Relaxed structures: R3c Ag3AsSe3(11-20) on I-42d CuInSe2(101)

2 cells of Ag3AsSe3(11-20) on 3 of CuInSe2(101), with [1-10-1] along [11-1]; the film is strained by +0.1% and −1.0% in the plane and +0.6% along its normal. The learned potential PET-MAD placed the film on the substrate, for up to three pairs of terminations. DFT then relaxed up to 6 Å on each side of the interface, with the rest of the substrate held and the rest of the film rigid, and the same atoms of each slab alone.

The interface (48 Ag, 16 As, 30 Cu, 30 In and 108 Se atoms), relaxed in r2SCAN+rVV10:
232
Lattice="-2.893 6.4874 0 -14.4651 -6.4874 0 0 0 61.44" pbc="T T F"
Se -12.857 -4.429 6.786
Se -9.964 2.059 6.786
Se -4.178 2.059 6.786
Cu -14.464 -5.808 7.56
Cu -11.571 0.68 7.56
Cu -5.785 0.68 7.56
Cu -14.17 -3.112 8.154
Cu -8.384 -3.112 8.154
Cu -5.491 3.376 8.154
Se -13.161 -0.758 8.334
Se -7.375 -0.758 8.334
Se -4.482 5.729 8.334
In -11.69 -5.101 8.978
In -8.797 1.387 8.978
In -3.011 1.387 8.978
Se -15.82 -3.203 9.792
Se -10.034 -3.203 9.792
Se -7.141 3.284 9.792
In -11.594 -1.179 10.382
In -5.808 -1.179 10.382
In -2.915 5.309 10.382
Se -13.01 -5.686 11.184
Se -10.117 0.802 11.184
Se -4.331 0.802 11.184
Cu -14.465 -3.834 11.676
Cu -8.679 -3.834 11.676
Cu -5.786 2.654 11.676
Se -13.193 -1.889 12.323
Se -7.407 -1.889 12.323
Se -4.514 4.598 12.323
Cu -14.465 0.055 12.97
Cu -8.679 0.055 12.97
Cu -2.893 0.055 12.97
Se -13.019 1.922 13.462
Se -7.233 1.922 13.462
Se -1.447 1.921 13.462
In -11.572 -2.544 14.265
In -5.786 -2.544 14.265
In -2.893 3.944 14.265
Se -15.737 -0.599 14.913
Se -9.951 -0.599 14.913
Se -4.165 -0.599 14.913
In -14.465 -5.142 15.56
In -11.572 1.345 15.56
In -5.786 1.345 15.56
Se -13.019 -3.12 16.364
Se -7.233 -3.12 16.364
Se -4.34 3.368 16.364
Cu -14.465 -1.253 16.855
Cu -8.679 -1.253 16.855
Cu -2.893 -1.253 16.855
Se -13.193 0.691 17.502
Se -7.407 0.691 17.502
Se -1.621 0.691 17.502
Cu -11.572 -3.852 18.149
Cu -8.679 2.635 18.149
Cu -2.893 2.635 18.149
Se -15.912 -1.986 18.64
Se -10.126 -1.986 18.64
Se -7.233 4.502 18.64
In -14.465 -6.451 19.444
In -11.572 0.037 19.444
In -5.786 0.037 19.444
Se -12.844 -4.506 20.091
Se -9.951 1.981 20.091
Se -4.165 1.981 20.091
In -14.465 -2.562 20.739
In -8.679 -2.562 20.739
In -5.786 3.926 20.739
Se -13.019 -0.54 21.543
Se -7.233 -0.54 21.543
Se -1.447 -0.54 21.543
Cu -11.572 -5.16 22.034
Cu -8.679 1.327 22.034
Cu -2.893 1.327 22.034
Se -10.3 -3.216 22.681
Se -7.407 3.271 22.681
Se -1.621 3.271 22.681
Cu -11.572 -1.272 23.328
Cu -5.786 -1.272 23.328
Cu -2.893 5.216 23.328
Se -15.912 0.595 23.819
Se -10.126 0.595 23.819
Se -4.34 0.595 23.819
In -14.465 -3.87 24.623
In -8.679 -3.87 24.623
In -5.786 2.617 24.623
Se -12.844 -1.926 25.27
Se -7.058 -1.926 25.27
Se -4.165 4.561 25.27
In -14.465 0.018 25.918
In -8.679 0.018 25.918
In -2.893 0.018 25.918
Se -10.119 -4.452 26.709
Se -7.21 2.04 26.739
Se -1.466 2.05 26.728
Cu -11.571 -2.611 27.183
Cu -5.781 -2.591 27.201
Cu -3.009 3.842 27.291
Se -16.116 -0.682 27.793
Se -10.376 -0.618 27.79
Se -4.538 -0.626 27.834
Cu -14.437 -5.204 28.452
Cu -11.533 1.377 28.494
Cu -5.784 1.316 28.56
Se -12.982 -3.359 28.97
Se -10.126 3.236 29
Se -4.321 3.134 29.211
In -14.386 -1.245 29.634
In -8.765 -1.261 29.709
In -2.984 -1.309 29.806
Se -1.275 0.586 30.359
Se -12.838 0.694 30.392
Se -7.292 0.758 30.386
In -11.525 -3.816 31.083
In -8.876 2.669 31.242
In -2.607 2.703 31.195
Se -15.449 -1.889 31.834
Se -4.616 -1.637 31.796
Se -9.885 -2.033 31.9
Ag -11.715 -0.203 32.594
Ag -3.017 6.272 32.569
Ag -6.831 -0.294 32.802
Se -12.724 -4.748 33.273
Se -9.982 1.677 33.449
Ag -2.896 -0.693 33.559
Se -5.916 2.092 33.632
Se -2.22 1.81 33.665
Ag -13.914 0.226 34.423
As -8.862 -3.62 34.632
Se -7.912 -1.398 34.934
Se -12.066 -1.398 35.035
Se -16.753 -1.293 34.992
As -13.586 -3.261 35.06
Ag -5.16 0.09 35.16
As -7.469 2.965 35.227
As -3.482 3.087 35.316
Se -6.263 4.929 35.987
Ag -9.437 0.149 36.401
Ag -0.856 0.195 36.441
Se -12.421 -4.505 36.825
Se -11.1 2.113 36.879
Se -6.689 1.547 37.043
Ag -15.474 -0.822 37.243
Se -2.153 2.255 37.197
Ag -6.792 -1.703 37.251
Ag -12.575 -0.016 37.332
Ag -4.001 0.647 37.95
Ag -11.112 -2.952 38.383
Ag -5.326 3.535 38.383
Ag -13.971 -4.195 38.879
Ag -8.185 2.292 38.879
Se -9.547 -1.026 38.964
Se -3.76 5.462 38.964
Se -13.857 -1.359 39.179
Se -5.178 -1.359 39.179
Ag -8.169 -3.065 39.71
Ag -2.383 3.422 39.71
Se -10.929 -4.533 40.723
Se -5.142 1.954 40.723
As -15.047 -0.117 40.897
As -10.708 -0.117 40.898
As -6.368 -0.117 40.897
As -2.029 -0.117 40.898
Se -15.263 -4.536 41.079
Se -9.477 1.951 41.079
Ag -12.514 -3.068 42.097
Ag -6.728 3.419 42.097
Se -9.521 -1.362 42.618
Se -3.735 5.126 42.618
Se -13.883 -1.02 42.834
Se -5.204 -1.02 42.834
Ag -9.629 -4.203 42.918
Ag -3.843 2.284 42.918
Ag -15.45 -2.945 43.417
Ag -6.771 -2.945 43.417
Ag -14.005 -6.196 44.094
Ag -8.219 0.292 44.094
Ag -11.078 -0.952 44.591
Ag -2.399 -0.952 44.591
Se -12.44 -4.269 44.676
Se -6.653 2.218 44.676
Se -10.964 1.884 44.891
Se -2.285 1.884 44.891
Ag -13.955 0.178 45.422
Ag -5.276 0.178 45.422
Se -16.715 -1.29 46.435
Se -8.035 -1.29 46.435
As -13.601 -3.361 46.61
As -9.261 -3.36 46.609
As -7.815 3.127 46.61
As -3.475 3.127 46.609
Se -12.37 -1.293 46.791
Se -3.691 -1.293 46.791
Ag -9.621 0.176 47.809
Ag -0.942 0.176 47.809
Se -12.414 -4.605 48.33
Se -6.628 1.882 48.33
Se -10.99 2.224 48.546
Se -2.311 2.224 48.546
Ag -15.415 -0.959 48.63
Ag -6.736 -0.959 48.63
Ag -12.557 0.299 49.129
Ag -3.878 0.299 49.129
Ag -11.194 -2.651 49.633
Ag -5.408 3.837 49.633
Ag -14.133 -4.688 50.236
Ag -8.347 1.8 50.236
Se -13.824 -1.603 50.465
Se -5.145 -1.602 50.465
Se -9.371 -1.106 50.61
Se -3.585 5.381 50.61
Ag -7.958 -3.217 51.191
Ag -2.172 3.271 51.191
Se -10.645 -4.771 51.688
Se -4.859 1.717 51.688
As -14.778 -0.315 52.299
As -6.099 -0.315 52.299
Ag -12.482 -3.187 52.573
Ag -6.696 3.3 52.573
Se -15.054 -4.633 52.7
As -10.493 -0.261 52.654
As -1.814 -0.261 52.654
Se -9.268 1.854 52.7
Ag -9.884 -3.388 53.612
Ag -4.098 3.099 53.612
Ag -15.968 -2.397 53.956
Ag -7.289 -2.397 53.956
Se -13.54 -1.333 54.057
Se -4.861 -1.333 54.057
Se -9.452 -1.145 54.644
Se -3.666 5.343 54.644

The strained slab of R3c Ag3AsSe3(11-20) alone (48 Ag, 16 As and 48 Se atoms), relaxed in r2SCAN+rVV10:
112
Lattice="-2.893 6.4874 0 -14.4651 -6.4874 0 0 0 35.84" pbc="T T F"
Se -10.864 2.126 7.046
Se -2.185 2.127 7.046
Se -12.074 -4.589 7.623
Se -6.289 1.899 7.622
Ag -14.504 -5.647 7.745
Ag -8.719 0.838 7.746
Ag -11.33 -0.106 8.071
Ag -2.65 -0.105 8.07
As -9.053 -3.485 9.005
Se -16.489 -1.371 8.985
Se -7.81 -1.372 8.986
As -3.268 3.003 9.004
Ag -13.922 0.056 9.129
Ag -5.242 0.057 9.127
As -13.321 -3.535 9.357
As -7.536 2.952 9.356
Se -12.058 -1.541 9.975
Se -6.272 4.947 9.973
Ag -9.376 0.053 10.512
Ag -0.696 0.054 10.513
Se -10.827 2.137 11.054
Se -2.148 2.138 11.053
Se -12.394 -4.821 11.207
Se -6.608 1.667 11.206
Ag -15.587 -1.458 11.455
Ag -6.908 -1.454 11.456
Ag -12.669 0.596 12
Ag -3.988 0.595 12
Ag -11.111 -2.95 12.549
Ag -5.325 3.537 12.549
Ag -13.97 -4.193 13.045
Ag -8.184 2.294 13.045
Se -9.546 -1.024 13.13
Se -3.76 5.464 13.13
Se -13.856 -1.357 13.346
Se -5.177 -1.357 13.346
Ag -8.168 -3.063 13.876
Ag -2.382 3.424 13.876
Se -10.928 -4.531 14.889
Se -5.142 1.956 14.889
As -15.047 -0.115 15.064
As -10.707 -0.115 15.065
As -6.367 -0.115 15.064
As -2.028 -0.115 15.065
Se -15.263 -4.534 15.245
Se -9.476 1.953 15.245
Ag -12.513 -3.066 16.264
Ag -6.727 3.421 16.264
Se -9.52 -1.36 16.785
Se -3.734 5.128 16.785
Se -13.882 -1.018 17
Se -5.203 -1.018 17
Ag -9.628 -4.201 17.085
Ag -3.842 2.286 17.085
Ag -15.45 -2.943 17.584
Ag -6.77 -2.943 17.584
Ag -14.004 -6.194 18.261
Ag -8.218 0.294 18.261
Se -12.439 -4.267 18.842
Ag -11.077 -0.95 18.757
Ag -2.398 -0.95 18.757
Se -6.653 2.22 18.842
Se -10.963 1.886 19.058
Se -2.284 1.886 19.058
Ag -13.955 0.18 19.588
Ag -5.275 0.18 19.588
Se -16.714 -1.288 20.601
Se -8.035 -1.288 20.601
As -13.6 -3.359 20.777
As -9.26 -3.358 20.776
As -7.814 3.129 20.777
As -3.474 3.129 20.776
Se -12.37 -1.291 20.957
Se -3.69 -1.291 20.957
Ag -9.62 0.178 21.976
Ag -0.941 0.178 21.976
Se -12.413 -4.603 22.497
Se -6.627 1.884 22.497
Se -10.989 2.226 22.712
Se -2.31 2.226 22.712
Ag -15.414 -0.957 22.797
Ag -6.735 -0.957 22.797
Ag -12.557 0.301 23.296
Ag -3.877 0.301 23.296
Ag -11.194 -2.649 23.8
Ag -5.408 3.839 23.8
Ag -14.132 -4.686 24.402
Ag -8.346 1.802 24.402
Se -13.823 -1.6 24.632
Se -5.144 -1.6 24.632
Se -9.37 -1.104 24.776
Se -3.584 5.383 24.776
Ag -7.957 -3.215 25.357
Ag -2.171 3.273 25.357
Se -10.644 -4.769 25.854
Se -4.858 1.719 25.854
As -14.777 -0.313 26.465
As -6.098 -0.313 26.465
Ag -12.482 -3.185 26.74
Ag -6.696 3.302 26.74
As -10.492 -0.259 26.821
As -1.813 -0.259 26.821
Se -15.054 -4.631 26.867
Se -9.268 1.856 26.867
Ag -9.883 -3.386 27.779
Ag -4.098 3.101 27.779
Ag -15.967 -2.395 28.123
Ag -7.288 -2.395 28.123
Se -13.539 -1.331 28.223
Se -4.86 -1.331 28.223
Se -9.451 -1.143 28.811
Se -3.665 5.345 28.811

The interface (48 Ag, 16 As, 30 Cu, 30 In and 108 Se atoms), relaxed in r2SCAN+rVV10:
232
Lattice="-2.893 6.4874 0 -14.4651 -6.4874 0 0 0 61.44" pbc="T T F"
Se -13.08 -0.687 6.798
Se -7.294 -0.687 6.798
Se -4.401 5.8 6.798
Se -15.65 -3.128 7.967
Se -9.864 -3.128 7.967
Se -6.971 3.359 7.967
In -14.028 1.174 8.175
In -8.242 1.174 8.175
In -2.456 1.174 8.175
In -11.549 -1.331 8.741
In -5.763 -1.331 8.741
In -2.87 5.156 8.741
Se -13.145 -5.708 9.702
Se -10.252 0.78 9.702
Se -4.466 0.78 9.702
Cu -14.609 -3.773 10.024
Cu -8.823 -3.773 10.024
Cu -5.93 2.715 10.024
Se -13.173 -1.92 10.736
Se -7.387 -1.92 10.736
Se -4.494 4.567 10.736
Cu -14.447 0.029 11.365
Cu -8.661 0.029 11.365
Cu -2.875 0.029 11.365
Se -13.031 1.921 11.893
Se -7.245 1.921 11.893
Se -1.458 1.921 11.893
In -11.572 -2.544 12.688
In -5.786 -2.544 12.688
In -2.893 3.944 12.688
Se -15.737 -0.599 13.335
Se -9.951 -0.599 13.335
Se -4.165 -0.599 13.335
In -14.465 -5.142 13.982
In -11.572 1.345 13.982
In -5.786 1.345 13.982
Se -13.019 -3.12 14.786
Se -7.233 -3.12 14.786
Se -4.34 3.368 14.786
Cu -14.465 -1.253 15.277
Cu -8.679 -1.253 15.277
Cu -2.893 -1.253 15.277
Se -13.193 0.691 15.924
Se -7.407 0.691 15.924
Se -1.621 0.691 15.924
Cu -11.572 -3.852 16.572
Cu -8.679 2.635 16.572
Cu -2.893 2.635 16.572
Se -15.912 -1.986 17.063
Se -10.126 -1.986 17.063
Se -7.233 4.502 17.063
In -14.465 -6.451 17.866
In -11.572 0.037 17.866
In -5.786 0.037 17.866
Se -12.844 -4.506 18.514
Se -9.951 1.981 18.514
Se -4.165 1.981 18.514
In -14.465 -2.562 19.161
In -8.679 -2.562 19.161
In -5.786 3.926 19.161
Se -13.019 -0.54 19.965
Se -7.233 -0.54 19.965
Se -1.447 -0.54 19.965
Cu -11.572 -5.16 20.456
Cu -8.679 1.327 20.456
Cu -2.893 1.327 20.456
Se -10.3 -3.216 21.103
Se -7.407 3.271 21.103
Se -1.621 3.271 21.103
Cu -11.572 -1.272 21.75
Cu -5.786 -1.272 21.75
Cu -2.893 5.216 21.75
Se -15.912 0.595 22.241
Se -10.126 0.595 22.241
Se -4.34 0.595 22.241
In -14.465 -3.87 23.045
In -8.679 -3.87 23.045
In -5.786 2.617 23.045
Se -12.844 -1.926 23.693
Se -7.058 -1.926 23.693
Se -4.165 4.561 23.693
In -14.465 0.018 24.34
In -8.679 0.018 24.34
In -2.893 0.018 24.34
Se -10.126 -4.447 25.144
Se -7.233 2.041 25.144
Se -1.447 2.041 25.144
Cu -11.572 -2.58 25.635
Cu -5.786 -2.58 25.635
Cu -2.893 3.907 25.635
Se -16.086 -0.636 26.282
Se -10.3 -0.636 26.282
Se -4.514 -0.636 26.282
Cu -14.492 -5.204 26.938
Cu -11.561 1.321 26.928
Cu -5.855 1.26 26.997
Se -13.047 -3.327 27.386
Se -10.06 3.134 27.436
Se -4.38 3.146 27.362
In -8.559 -1.265 28.13
In -14.507 -1.343 28.205
In -5.8 5.151 28.219
Se -12.941 0.645 28.796
Se -1.33 0.65 28.864
Se -6.99 0.622 29.052
In -11.573 -3.844 29.473
In -3.024 2.546 29.493
In -8.699 2.555 29.628
Se -16.035 -1.872 30.244
Se -10.068 -1.821 30.17
Cu -11.244 0.199 30.314
Se -7.163 4.569 30.373
Cu -14.252 -6.311 30.588
Cu -5.654 0.046 31.04
Se -13.146 -4.435 31.455
Se -10.403 2.005 31.506
Se -4.166 1.811 31.674
Cu -14.363 -2.492 31.766
Cu -5.426 3.775 31.761
Cu -8.673 -2.442 32.085
Se -6.794 -1.024 32.922
Ag -8.993 0.51 33.175
Se -4.635 5.476 33.241
Se -14.238 -0.898 33.423
Ag -6.428 1.638 33.408
Se -10.544 -1.735 33.506
Ag -16.69 0.08 33.501
Ag -11.694 -4.41 33.565
Ag -11.813 0.585 34
Ag -3.264 0.809 34.214
As -5.282 -1.782 34.764
Se -14.994 -4.188 34.913
Se -9.204 2.502 35.004
As -3.6 4.348 35.159
As -13.599 -2.23 35.336
As -9.266 -2.222 35.447
Se -4.902 2.321 35.461
Se -10.255 -4.421 35.7
Ag -13.354 -5.629 36.287
Ag -7.488 1.096 36.251
Se -6.215 -1.044 36.886
Se -4.73 5.622 36.904
Se -10.529 -0.791 36.979
Se -14.979 -1.236 37.095
Ag -1.662 2.003 37.22
Ag -10.122 2.111 37.405
Ag -4.402 0.577 37.683
Ag -13.242 0.407 38.003
Ag -11.807 -2.532 38.383
Ag -6.021 3.955 38.383
Ag -8.948 -1.289 38.879
Ag -3.162 5.198 38.879
Se -13.372 -4.459 38.964
Se -7.586 2.029 38.964
Se -11.955 2.362 39.18
Se -3.276 2.362 39.18
Ag -14.749 -2.419 39.71
Ag -6.07 -2.419 39.71
Se -11.99 -0.951 40.723
Se -3.311 -0.951 40.723
As -12.21 -5.367 40.899
As -10.764 1.12 40.898
As -6.424 1.12 40.899
As -2.085 1.12 40.898
Se -16.334 -0.948 41.079
Se -7.655 -0.948 41.079
Ag -10.405 -2.416 42.098
Ag -4.619 4.071 42.098
Se -13.398 -4.123 42.619
Se -7.612 2.365 42.619
Se -11.929 2.023 42.834
Se -3.25 2.023 42.834
Ag -13.29 -1.281 42.919
Ag -4.611 -1.281 42.919
Ag -16.147 -2.539 43.418
Ag -7.468 -2.539 43.418
Ag -14.7 -5.776 44.095
Ag -8.914 0.711 44.095
Ag -11.841 -4.533 44.591
Ag -6.055 1.955 44.591
Se -10.479 -1.215 44.676
Se -4.693 5.272 44.676
Se -14.848 -0.881 44.892
Se -6.169 -0.881 44.892
Ag -11.856 0.825 45.422
Ag -3.177 0.825 45.422
Se -14.883 -4.195 46.435
Se -9.097 2.292 46.435
As -13.657 -2.124 46.61
As -9.317 -2.124 46.611
As -4.978 -2.124 46.61
As -3.531 4.364 46.611
Se -10.548 -4.192 46.791
Se -4.762 2.296 46.791
Ag -13.298 -5.66 47.81
Ag -7.512 0.828 47.81
Se -10.505 -0.879 48.331
Se -4.719 5.608 48.331
Se -14.822 -1.221 48.546
Se -6.143 -1.221 48.546
Ag -10.397 1.962 48.631
Ag -1.718 1.962 48.631
Ag -13.254 0.704 49.13
Ag -4.575 0.704 49.13
Ag -11.724 -2.834 49.634
Ag -5.938 3.653 49.634
Ag -8.786 -0.797 50.236
Ag -2.999 5.691 50.236
Se -9.095 -3.882 50.466
Se -3.309 2.605 50.466
Se -13.548 -4.378 50.61
Se -7.762 2.109 50.61
Ag -14.961 -2.268 51.191
Ag -6.281 -2.268 51.191
Se -12.274 -0.714 51.688
Se -3.595 -0.714 51.688
As -11.033 1.318 52.299
As -2.354 1.318 52.299
Ag -10.436 -2.297 52.574
Ag -4.65 4.19 52.574
As -12.426 -5.223 52.655
Se -16.543 -0.851 52.701
Se -7.864 -0.851 52.701
As -6.639 1.264 52.655
Ag -13.034 -2.096 53.613
Ag -7.248 4.391 53.613
Ag -15.63 -3.087 53.957
Ag -6.951 -3.087 53.957
Se -9.379 -4.151 54.057
Se -3.593 2.336 54.057
Se -13.466 -4.34 54.645
Se -7.68 2.148 54.645
